Relaxed structures from a DFT study of B on C's site next to P on Si's site in SiC (F-43m)

They can include metastable forms and reference structures, such as a clean host or a free molecule. Learned potentials proposed many of the starting structures, and made any amorphous part.

A periodic cell (BC127PSi127, charge +1, net moment 1 μB), relaxed in HSE06:
256
Lattice="-8.6976 8.6976 8.6976 8.6976 -8.6976 8.6976 8.6976 8.6976 -8.6976" pbc="T T T"
Si 8.698 6.534 -6.521
C 9.785 7.608 -5.437
C 7.606 9.782 -5.437
Si 4.352 4.352 -4.352
Si 6.525 6.525 -4.351
Si 8.701 4.35 -4.348
Si 4.342 8.699 -4.342
Si 8.695 8.698 -4.346
Si 6.519 10.874 -4.346
C 3.267 3.265 -3.265
C 7.615 3.265 -3.264
C 11.957 3.262 -3.26
C 5.441 5.437 -3.265
C 9.785 5.437 -3.262
C 3.259 7.61 -3.259
C 7.61 7.611 -3.263
C 5.434 9.786 -3.26
C 3.261 11.972 -3.249
Si 4.369 2.191 -2.183
Si 8.699 2.177 -2.175
Si 13.041 2.175 -2.173
Si 2.177 4.349 -2.177
Si 10.871 4.35 -2.172
Si 6.531 4.355 -2.176
Si 4.35 6.523 -2.175
Si 8.699 6.525 -2.173
Si 2.173 8.696 -2.173
Si 6.522 8.697 -2.173
Si 4.349 10.872 -2.17
Si 2.164 13.047 -2.165
C 3.294 1.112 -1.092
C 7.612 1.088 -1.087
C 11.955 1.088 -1.087
C 16.289 1.094 -1.095
C 5.447 3.27 -1.088
C 9.784 3.263 -1.086
C 14.127 3.265 -1.088
C 3.263 5.435 -1.088
C 7.614 5.439 -1.087
C 1.087 7.61 -1.088
C 5.436 7.61 -1.087
C 3.262 9.785 -1.087
C 1.088 11.96 -1.085
Si 8.699 0.001 0.001
Si 13.037 0.001 0.002
Si 17.312 0.018 0.028
Si 2.18 2.175 -0.012
Si 6.524 2.174 -0.002
Si 10.87 2.176 0.001
Si 15.205 2.183 0.002
Si 4.351 4.35 -0.003
Si 8.697 4.35 0.001
Si 2.174 6.522 -0.002
Si 6.524 6.524 0
Si 0.001 8.696 -0.002
Si 4.349 8.695 0
Si 2.177 10.866 0.002
C 7.612 -1.087 1.088
C 11.955 -1.086 1.089
C 16.279 -1.095 1.104
C 1.091 1.077 1.076
C 5.431 1.078 1.088
C 9.784 1.09 1.09
C 14.127 1.088 1.089
C 3.261 3.259 1.085
C 7.609 3.261 1.089
C 11.956 3.264 1.089
C 1.086 5.433 1.086
C 5.436 5.436 1.087
C 9.784 5.437 1.089
C -1.084 7.609 1.083
C 3.26 7.61 1.085
C 7.611 7.61 1.088
C 1.088 9.785 1.085
C 5.437 9.782 1.087
C -1.078 11.969 1.087
C 3.268 11.952 1.092
C 1.136 14.144 1.076
Si 8.7 -2.175 2.176
Si 13.038 -2.175 2.178
Si 2.164 -0.009 2.173
Si 6.527 -0.002 2.175
Si 10.869 0.002 2.178
Si 15.198 0.003 2.189
Si -0.012 2.176 2.175
Si 4.347 2.172 2.17
Si 8.695 2.175 2.176
Si 13.04 2.178 2.178
Si 2.173 4.347 2.17
Si 6.52 4.348 2.172
Si 10.871 4.353 2.175
Si 0 6.522 2.173
Si 4.345 6.522 2.171
Si 8.698 6.525 2.174
Si -2.167 8.699 2.168
Si 2.173 8.695 2.173
Si 6.524 8.696 2.174
Si 0.004 10.871 2.173
Si 4.355 10.863 2.18
Si 2.195 13.029 2.192
C 3.261 1.074 3.249
C 3.268 -3.266 3.269
C 7.613 -3.262 3.264
C 11.956 -3.262 3.263
C 5.437 -1.089 3.261
C 9.784 -1.087 3.264
C 14.124 -1.088 3.269
C 7.61 1.087 3.263
C 11.956 1.092 3.268
C -3.264 3.263 3.264
C 1.087 3.255 3.256
C 5.434 3.259 3.26
C 9.785 3.267 3.268
C -1.089 5.433 3.262
C 3.259 5.434 3.259
C 7.608 5.439 3.264
C -3.249 7.611 3.252
C 1.086 7.609 3.26
C 5.429 7.611 3.258
C -1.083 9.787 3.257
C 3.259 9.783 3.261
C -3.258 11.962 3.259
C 1.089 11.961 3.26
C -1.078 14.133 3.252
Si 4.349 -0.004 4.349
Si 2.172 2.167 4.344
Si 6.52 2.171 4.347
Si -0.002 4.347 4.348
Si 4.343 4.345 4.345
Si 8.685 4.348 4.347
Si -2.174 6.525 4.348
Si 2.172 6.522 4.346
Si 6.507 6.521 4.339
Si -4.327 8.705 4.33
Si 0.001 8.698 4.346
Si 4.343 8.696 4.348
Si -2.167 10.876 4.344
Si 4.355 -4.355 4.357
Si 8.7 -4.35 4.35
Si 2.177 -2.177 4.354
Si 6.527 -2.178 4.352
Si 10.871 -2.175 4.351
Si 8.698 -0.001 4.35
Si 10.87 2.179 4.356
Si -4.35 4.353 4.351
Si 2.175 10.87 4.351
C 7.61 -5.438 5.437
C 5.438 -3.262 5.438
C 9.785 -3.263 5.437
C 3.262 -1.088 5.436
C 7.611 -1.087 5.437
C 1.087 1.085 5.434
C 5.434 1.085 5.434
C 9.784 1.089 5.438
C -1.088 3.26 5.436
C 3.259 3.255 5.431
C 7.607 3.263 5.438
C -3.266 5.435 5.445
C 1.087 5.433 5.433
C 5.43 5.434 5.435
C 9.789 5.448 5.447
C -5.402 7.615 5.409
C -1.086 7.61 5.435
C 3.258 7.609 5.435
C 7.592 7.619 5.428
C -3.251 9.79 5.43
C 1.086 9.786 5.435
C 5.427 9.787 5.433
Si 6.524 -4.35 6.524
Si 4.349 -2.175 6.525
Si 8.698 -2.176 6.524
Si 2.174 -0.002 6.524
Si 6.522 -0.001 6.523
Si 0 2.173 6.524
Si 4.343 2.168 6.522
Si 8.695 2.171 6.522
Si -2.171 4.348 6.525
Si 2.172 4.345 6.521
Si 6.501 4.335 6.52
Si -4.341 6.54 6.52
Si 0.001 6.522 6.522
Si 4.34 6.521 6.522
Si 8.614 6.495 6.5
Si -6.47 8.734 6.482
Si -2.167 8.702 6.518
Si 2.172 8.698 6.523
Si 6.502 8.701 6.52
C 9.785 -5.439 7.608
C 3.26 -3.26 7.611
C 7.611 -3.263 7.611
C 1.087 -1.087 7.611
C 5.436 -1.087 7.611
C -1.087 1.086 7.61
C 3.26 1.084 7.611
C 7.611 1.088 7.61
C -3.26 3.262 7.611
C 1.087 3.259 7.61
C 5.427 3.255 7.611
C -1.085 5.435 7.61
C 3.258 5.434 7.609
C 7.584 5.422 7.618
B -7.522 7.58 7.646
C -3.256 7.61 7.61
C 1.086 7.611 7.61
C 5.427 7.61 7.611
C -5.439 5.446 7.657
Si 4.345 -4.346 8.699
Si 8.698 -4.35 8.695
Si 2.174 -2.173 8.699
Si 6.524 -2.175 8.697
Si 0 -0.001 8.699
Si 4.351 0.001 8.698
Si -2.17 2.17 8.7
Si 2.173 2.172 8.698
Si 6.525 2.176 8.695
Si -4.327 4.331 8.719
Si 0.002 4.347 8.698
Si 4.34 4.345 8.698
Si 8.698 4.347 8.687
P -6.481 6.486 8.735
Si -2.166 6.521 8.699
Si 2.172 6.523 8.697
Si 6.497 6.518 8.703
Si -4.341 8.7 8.68
C 7.607 -5.439 9.782
C 5.436 -3.262 9.784
C 3.263 -1.086 9.785
C 1.087 1.086 9.786
C 5.441 1.09 9.783
C -1.084 3.259 9.785
C 3.259 3.26 9.784
C -3.25 5.43 9.79
C 1.087 5.437 9.784
C 5.425 5.432 9.788
C -5.439 7.564 9.775
Si 6.52 -4.347 10.873
Si 4.352 -2.172 10.87
Si 2.177 0.002 10.871
Si 0.002 2.173 10.873
Si 4.352 2.177 10.868
Si -2.164 4.342 10.879
Si 2.173 4.35 10.87
Si 6.522 4.351 10.87
Si -4.327 6.501 10.89
C 3.261 -3.26 11.961
C 1.088 -1.085 11.961
C -1.088 1.086 11.96
C 3.267 1.09 11.955
C -3.26 3.259 11.961
C 1.088 3.265 11.955
Si 2.181 -2.163 13.044
Si 0.004 0.005 13.045
Si -2.174 2.172 13.048
Si 2.18 2.184 13.037
C 1.093 1.101 14.119
Si 0.004 2.174 15.216

A periodic cell (BC127PSi127), relaxed in HSE06:
256
Lattice="-8.6976 8.6976 8.6976 8.6976 -8.6976 8.6976 8.6976 8.6976 -8.6976" pbc="T T T"
C 7.606 7.614 -7.608
Si 8.693 6.524 -6.519
Si 6.521 8.699 -6.521
C 7.606 5.437 -5.432
C 5.435 7.61 -5.436
Si 8.698 4.35 -4.351
Si 4.348 4.35 -4.349
Si 6.521 6.523 -4.348
Si 6.52 10.873 -4.346
C 3.262 3.262 -3.261
C 7.611 3.263 -3.262
C 11.959 3.262 -3.262
C 5.434 5.436 -3.26
C 9.785 5.436 -3.262
C 7.61 7.61 -3.261
C 5.436 9.782 -3.263
Si 4.348 2.177 -2.175
Si 8.698 2.176 -2.177
Si 13.046 2.175 -2.175
Si 2.175 4.35 -2.173
Si 10.871 4.349 -2.176
Si 6.523 4.35 -2.175
Si 4.348 6.524 -2.174
Si 8.698 6.523 -2.175
Si 2.174 8.7 -2.175
Si 6.524 8.697 -2.174
Si 4.349 10.872 -2.175
C 3.261 1.088 -1.087
C 11.959 1.087 -1.087
C 1.087 3.261 -1.087
C 5.435 3.262 -1.088
C 9.784 3.261 -1.087
C 3.26 5.436 -1.087
C 7.61 5.436 -1.087
C 11.958 5.435 -1.088
C 1.087 7.611 -1.088
C 5.436 7.611 -1.086
C 3.262 9.785 -1.088
C 5.458 11.935 -1.084
Si 4.332 -0.004 0.003
Si 13.047 0.001 0.001
Si 2.171 2.176 0.003
Si 6.521 2.174 -0.003
Si 10.871 2.174 -0.001
Si -0.001 4.349 0
Si 4.347 4.35 -0.001
Si 8.696 4.349 -0.001
Si 2.174 6.525 0
Si 6.524 6.524 0.001
Si 0.001 8.7 -0.002
Si 4.349 8.7 0
Si 2.176 10.878 -0.002
Si 0.005 13.048 -0.002
C 3.257 -1.065 1.111
C 1.083 1.092 1.091
C 5.436 1.079 1.077
C 9.782 1.085 1.084
C 14.132 1.091 1.09
C -1.09 3.265 1.089
C 3.261 3.261 1.086
C 7.608 3.26 1.084
C 11.958 3.262 1.087
C 1.086 5.436 1.087
C 5.433 5.436 1.084
C 9.785 5.436 1.087
C -1.087 7.61 1.085
C 3.261 7.611 1.086
C 7.614 7.609 1.09
C 1.088 9.785 1.086
C 5.439 9.781 1.09
C 3.265 11.948 1.099
C -1.088 11.96 1.086
C 1.075 14.137 1.099
Si 4.349 -2.174 2.174
Si 13.047 -2.175 2.173
Si 2.172 0.01 2.186
Si 6.52 -0.003 2.173
Si 10.871 -0.004 2.169
Si -0.003 2.178 2.177
Si 4.346 2.171 2.172
Si 8.695 2.172 2.171
Si 13.044 2.176 2.177
Si 2.174 4.349 2.175
Si 6.518 4.348 2.169
Si 10.868 4.346 2.173
Si 0.001 6.525 2.173
Si 4.348 6.524 2.173
Si 8.699 6.521 2.177
Si 2.175 8.7 2.173
Si 6.524 8.696 2.176
Si 0.003 10.875 2.171
Si 4.349 10.868 2.178
Si -2.173 13.048 2.173
Si 2.175 13.048 2.169
C 3.262 -3.261 3.261
C 7.618 -3.263 3.269
C 11.959 -3.261 3.261
C 1.084 -1.084 3.265
C 5.436 -1.086 3.264
C 9.782 -1.088 3.257
C -1.09 1.091 3.264
C 3.26 1.096 3.269
C 7.608 1.085 3.258
C 11.957 1.079 3.253
C -3.262 3.272 3.27
C 1.085 3.265 3.264
C 5.434 3.259 3.257
C 9.781 3.258 3.256
C -1.09 5.438 3.263
C 3.261 5.436 3.261
C 7.602 5.435 3.253
C 1.088 7.61 3.26
C 5.435 7.61 3.262
C -1.086 9.787 3.26
C 3.262 9.781 3.266
C 1.088 11.96 3.261
Si 2.174 -2.174 4.347
Si 6.524 -2.175 4.35
Si 10.871 -2.174 4.348
Si 4.348 0.001 4.35
Si 8.695 -0.002 4.347
Si 13.045 -0.001 4.347
Si 6.521 2.172 4.347
Si 10.87 2.163 4.338
Si 4.349 4.348 4.348
Si 8.686 4.347 4.338
Si -2.164 6.539 4.338
Si 2.175 6.523 4.349
Si 6.522 6.523 4.347
Si -4.334 8.708 4.338
Si 0.006 8.702 4.344
Si -2.171 10.879 4.344
Si 2.175 10.873 4.347
Si 8.702 -4.349 4.353
Si -0.003 0.002 4.35
Si 2.173 2.18 4.353
Si 13.03 4.346 4.353
Si -0.001 4.351 4.35
Si 10.869 6.507 4.353
Si 4.348 8.696 4.35
Si 8.698 8.695 4.351
C 5.436 -3.263 5.436
C 9.787 -3.262 5.438
C 3.26 -1.087 5.436
C 7.61 -1.088 5.436
C 11.958 -1.087 5.435
C 1.084 1.091 5.437
C 5.435 1.087 5.436
C 9.781 1.084 5.432
C 11.955 3.238 5.414
C -1.096 3.272 5.436
C 3.261 3.265 5.438
C 7.606 3.259 5.432
C 1.087 5.437 5.437
C 5.436 5.435 5.435
C 9.76 5.432 5.414
C -3.276 5.481 5.45
C -5.392 7.597 5.45
C -1.082 7.614 5.432
C 3.262 7.609 5.437
C 7.607 7.611 5.435
C -3.258 9.791 5.432
C 1.088 9.786 5.436
C 5.435 9.785 5.437
Si 8.699 -6.526 6.525
Si 6.524 -4.35 6.522
Si 4.347 -2.175 6.522
Si 8.698 -2.174 6.523
Si 2.173 0.001 6.523
Si 6.521 -0.002 6.523
Si -0.004 2.176 6.525
Si 4.349 2.175 6.523
Si 8.693 2.17 6.522
Si -2.179 4.346 6.539
Si 2.175 4.35 6.525
Si 6.525 4.349 6.522
Si 10.856 4.333 6.495
P -4.336 6.537 6.51
Si 0.002 6.523 6.523
Si 4.35 6.522 6.524
Si 8.697 6.524 6.522
Si -6.527 8.694 6.539
Si -2.164 8.708 6.507
Si 2.175 8.698 6.523
Si 6.522 8.699 6.524
C 7.602 -7.602 7.611
C 5.433 -5.433 7.61
C 7.61 -3.262 7.61
C 1.09 -1.09 7.61
C 5.434 -1.089 7.61
C -1.079 1.079 7.612
C 3.261 1.087 7.61
C 7.606 1.083 7.609
C 9.773 3.25 7.607
C 1.086 3.262 7.611
C 5.436 3.262 7.61
C -1.087 5.436 7.61
C 3.261 5.435 7.611
C 7.611 5.437 7.61
B -5.401 5.472 7.575
C -3.276 7.597 7.565
C 1.087 7.61 7.609
C 5.436 7.611 7.611
C 9.76 7.633 7.614
C -1.09 9.783 7.608
Si 8.686 -8.687 8.699
Si 6.518 -6.518 8.698
Si 4.347 -4.348 8.696
Si 2.175 -2.176 8.696
Si 6.523 -2.174 8.696
Si 0.005 -0.004 8.698
Si 4.348 0 8.696
Si -2.165 2.163 8.699
Si 2.174 2.174 8.698
Si 6.525 2.176 8.696
Si -4.322 4.333 8.713
Si 0.001 4.345 8.701
Si 4.35 4.349 8.698
Si -2.179 6.507 8.7
Si 2.175 6.522 8.697
Si 6.525 6.524 8.698
Si -6.54 6.551 8.713
Si -0.001 8.696 8.695
C 5.435 -3.261 9.785
C 3.262 -1.088 9.785
C 1.09 1.085 9.787
C 5.435 1.088 9.783
C -1.083 3.258 9.788
C 3.261 3.261 9.785
C -3.24 5.432 9.809
C 1.086 5.436 9.784
C 5.436 5.436 9.784
C -1.096 7.611 9.775
C 3.261 7.608 9.782
Si 6.521 -4.346 10.872
Si 4.348 -2.174 10.869
Si 2.176 -0.001 10.872
Si 6.527 0.005 10.865
Si 0.003 2.172 10.874
Si 4.35 2.176 10.87
Si -2.165 4.347 10.883
Si 2.174 4.348 10.873
Si -0.004 6.521 10.87
C 3.261 -3.262 11.959
C 1.097 -1.087 11.967
C 5.439 -1.083 11.953
C -1.084 1.085 11.961
C 3.263 1.085 11.961
C -3.259 3.259 11.963
C 1.09 3.26 11.961
C 5.435 3.263 11.958
Si -2.173 2.172 13.048
Si 2.176 2.174 13.048
Si -4.349 4.349 13.044
C 1.097 1.079 14.133
C -1.084 3.259 14.134

A periodic cell (BC127PSi127, charge +1, net moment 1 μB), relaxed in DD-r2SCAN (15.3% exact exchange):
256
Lattice="-8.6887 8.6887 8.6887 8.6887 -8.6887 8.6887 8.6887 8.6887 -8.6887" pbc="T T T"
Si 8.688 6.528 -6.513
C 9.775 7.6 -5.431
C 7.598 9.772 -5.431
Si 4.347 4.348 -4.347
Si 8.692 4.346 -4.343
Si 6.518 6.519 -4.345
Si 4.338 8.69 -4.337
Si 8.686 8.69 -4.341
Si 6.513 10.863 -4.341
C 3.264 3.262 -3.261
C 7.607 3.262 -3.26
C 11.945 3.258 -3.257
C 5.435 5.432 -3.261
C 9.775 5.432 -3.258
C 3.256 7.602 -3.255
C 7.603 7.603 -3.259
C 5.428 9.777 -3.256
C 3.257 11.96 -3.245
Si 4.365 2.189 -2.18
Si 8.69 2.175 -2.172
Si 13.027 2.173 -2.171
Si 2.175 4.344 -2.174
Si 10.86 4.345 -2.17
Si 6.524 4.35 -2.173
Si 4.346 6.516 -2.173
Si 8.69 6.518 -2.17
Si 2.171 8.687 -2.17
Si 6.515 8.688 -2.171
Si 4.344 10.861 -2.167
Si 2.162 13.033 -2.163
C 3.291 1.111 -1.091
C 7.604 1.087 -1.085
C 11.943 1.087 -1.085
C 16.272 1.093 -1.093
C 1.087 3.255 -1.088
C 5.442 3.267 -1.086
C 9.774 3.26 -1.085
C 14.112 3.262 -1.087
C 3.26 5.429 -1.087
C 7.606 5.434 -1.085
C 1.086 7.602 -1.086
C 5.431 7.602 -1.086
C 3.258 9.775 -1.085
C 1.086 11.948 -1.084
Si 8.69 0.001 0.001
Si 13.024 0.001 0.002
Si 17.293 0.019 0.028
Si 2.178 2.173 -0.011
Si 6.517 2.172 -0.002
Si 10.858 2.174 0.002
Si 15.189 2.181 0.002
Si 0 4.344 -0.002
Si 4.347 4.345 -0.002
Si 8.688 4.346 0.001
Si 2.172 6.515 -0.001
Si 6.517 6.517 0.001
Si 0.001 8.687 -0.002
Si 4.345 8.686 0.001
Si 2.175 10.855 0.003
C 7.604 -1.086 1.087
C 11.943 -1.085 1.089
C 16.262 -1.093 1.103
C 1.089 1.075 1.075
C 5.426 1.077 1.087
C 9.774 1.089 1.09
C 14.112 1.087 1.088
C 3.258 3.256 1.084
C 7.601 3.257 1.089
C 11.944 3.26 1.088
C 1.085 5.428 1.085
C 5.43 5.431 1.087
C 9.774 5.432 1.088
C -1.083 7.602 1.083
C 3.256 7.602 1.084
C 7.603 7.602 1.088
C 1.087 9.775 1.085
C 5.432 9.772 1.087
C 3.265 11.94 1.091
C -1.077 11.957 1.086
C 1.134 14.129 1.077
Si 8.691 -2.173 2.174
Si 13.025 -2.172 2.176
Si 2.161 -0.009 2.172
Si 6.52 -0.002 2.173
Si 10.858 0.002 2.176
Si 15.183 0.003 2.187
Si -0.012 2.174 2.174
Si 4.342 2.17 2.168
Si 8.686 2.173 2.174
Si 13.027 2.176 2.176
Si 2.171 4.343 2.168
Si 6.513 4.343 2.171
Si 10.86 4.348 2.173
Si 0 6.516 2.171
Si 4.34 6.515 2.169
Si 8.689 6.519 2.172
Si -2.164 8.69 2.166
Si 2.171 8.686 2.171
Si 6.517 8.687 2.173
Si 0.004 10.86 2.171
Si 4.35 10.852 2.178
Si 2.193 13.016 2.19
C 3.257 1.073 3.246
C -3.246 7.603 3.249
C -1.077 14.119 3.249
C 3.265 -3.263 3.266
C 7.605 -3.259 3.261
C 11.944 -3.258 3.26
C 5.432 -1.088 3.258
C 9.774 -1.085 3.261
C 14.109 -1.087 3.266
C 7.602 1.086 3.26
C 11.944 1.091 3.265
C -3.261 3.26 3.261
C 1.086 3.252 3.253
C 5.428 3.255 3.257
C 9.775 3.264 3.265
C -1.087 5.428 3.259
C 3.255 5.428 3.256
C 7.6 5.433 3.261
C 1.085 7.601 3.257
C 5.424 7.604 3.255
C -1.081 9.777 3.254
C 3.256 9.773 3.258
C -3.254 11.95 3.256
C 1.088 11.949 3.257
Si 8.691 -4.346 4.346
Si 6.521 -2.175 4.349
Si 10.859 -2.173 4.347
Si 4.344 -0.004 4.345
Si 8.689 -0.001 4.346
Si 2.17 2.165 4.34
Si 6.513 2.169 4.343
Si -4.346 4.349 4.347
Si -0.002 4.342 4.344
Si 4.338 4.34 4.34
Si 8.676 4.343 4.342
Si -2.171 6.518 4.344
Si 2.17 6.515 4.342
Si 6.5 6.515 4.335
Si -4.323 8.696 4.326
Si 0.002 8.689 4.342
Si 4.338 8.688 4.344
Si -2.165 10.865 4.34
Si 2.173 10.859 4.347
Si 4.35 -4.35 4.353
Si 2.175 -2.175 4.35
Si 10.858 2.177 4.352
C 7.603 -5.432 5.432
C 5.432 -3.259 5.433
C 9.775 -3.259 5.432
C 3.258 -1.087 5.43
C 7.603 -1.086 5.432
C 1.086 1.084 5.429
C 5.428 1.084 5.429
C 9.774 1.088 5.433
C -1.087 3.257 5.431
C 3.255 3.252 5.426
C 7.599 3.259 5.433
C -3.263 5.429 5.44
C 1.085 5.427 5.428
C 5.424 5.429 5.429
C 9.779 5.443 5.442
C -5.397 7.607 5.403
C -1.084 7.602 5.429
C 3.254 7.602 5.43
C 7.584 7.611 5.423
C -3.248 9.78 5.425
C 1.085 9.776 5.43
C 5.422 9.777 5.428
Si 6.517 -4.345 6.518
Si 4.345 -2.173 6.519
Si 8.689 -2.174 6.517
Si 2.171 -0.002 6.518
Si 6.516 -0.001 6.517
Si 0 2.171 6.517
Si 4.338 2.166 6.515
Si 8.686 2.169 6.516
Si -2.169 4.344 6.519
Si 2.17 4.34 6.515
Si 6.495 4.33 6.513
Si -4.335 6.534 6.513
Si 0.001 6.516 6.516
Si 4.335 6.515 6.516
Si 8.605 6.489 6.494
Si -6.462 8.726 6.476
Si -2.165 8.693 6.512
Si 2.17 8.689 6.516
Si 6.495 8.692 6.514
C 3.256 -3.256 7.603
C 7.603 -3.26 7.603
C 1.086 -1.085 7.603
C 5.431 -1.086 7.603
C -1.086 1.085 7.603
C 3.256 1.083 7.603
C 7.603 1.087 7.602
C -3.257 3.259 7.604
C 1.086 3.256 7.602
C 5.422 3.252 7.604
C -5.433 5.44 7.648
C -1.084 5.429 7.603
C 3.254 5.428 7.602
C 7.576 5.417 7.611
B -7.514 7.573 7.638
C -3.252 7.602 7.603
C 1.085 7.603 7.602
C 5.421 7.602 7.603
Si 4.34 -4.341 8.69
Si 2.172 -2.17 8.69
Si 6.517 -2.173 8.688
Si 0 -0.001 8.69
Si 4.346 0.001 8.689
Si -2.168 2.168 8.692
Si 2.171 2.17 8.689
Si 6.518 2.174 8.687
Si -4.322 4.326 8.711
Si 0.002 4.343 8.69
Si 4.336 4.341 8.689
Si 8.689 4.342 8.678
P -6.474 6.479 8.726
Si -2.164 6.515 8.69
Si 2.17 6.517 8.689
Si 6.49 6.512 8.695
Si -4.336 8.692 8.672
C 7.6 -5.433 9.772
C 5.43 -3.259 9.775
C 3.26 -1.085 9.776
C 1.086 1.085 9.776
C 5.435 1.089 9.773
C -1.083 3.256 9.776
C 3.256 3.257 9.775
C -3.247 5.425 9.781
C 1.086 5.431 9.774
C 5.42 5.427 9.779
C -5.433 7.558 9.766
Si 6.513 -4.343 10.862
Si 4.347 -2.17 10.859
Si 2.175 0.002 10.86
Si 0.003 2.171 10.862
Si 4.347 2.175 10.857
Si -2.162 4.337 10.868
Si 2.171 4.346 10.859
Si 6.515 4.346 10.859
Si -4.322 6.494 10.879
C 3.258 -3.256 11.949
C 1.087 -1.084 11.949
C -1.086 1.085 11.948
C 3.264 1.089 11.943
C -3.256 3.256 11.95
C 1.087 3.262 11.943
Si 2.179 -2.16 13.03
Si 0.004 0.005 13.032
Si -2.171 2.17 13.035
Si 2.177 2.182 13.023
C 1.092 1.1 14.105
Si 0.004 2.172 15.201
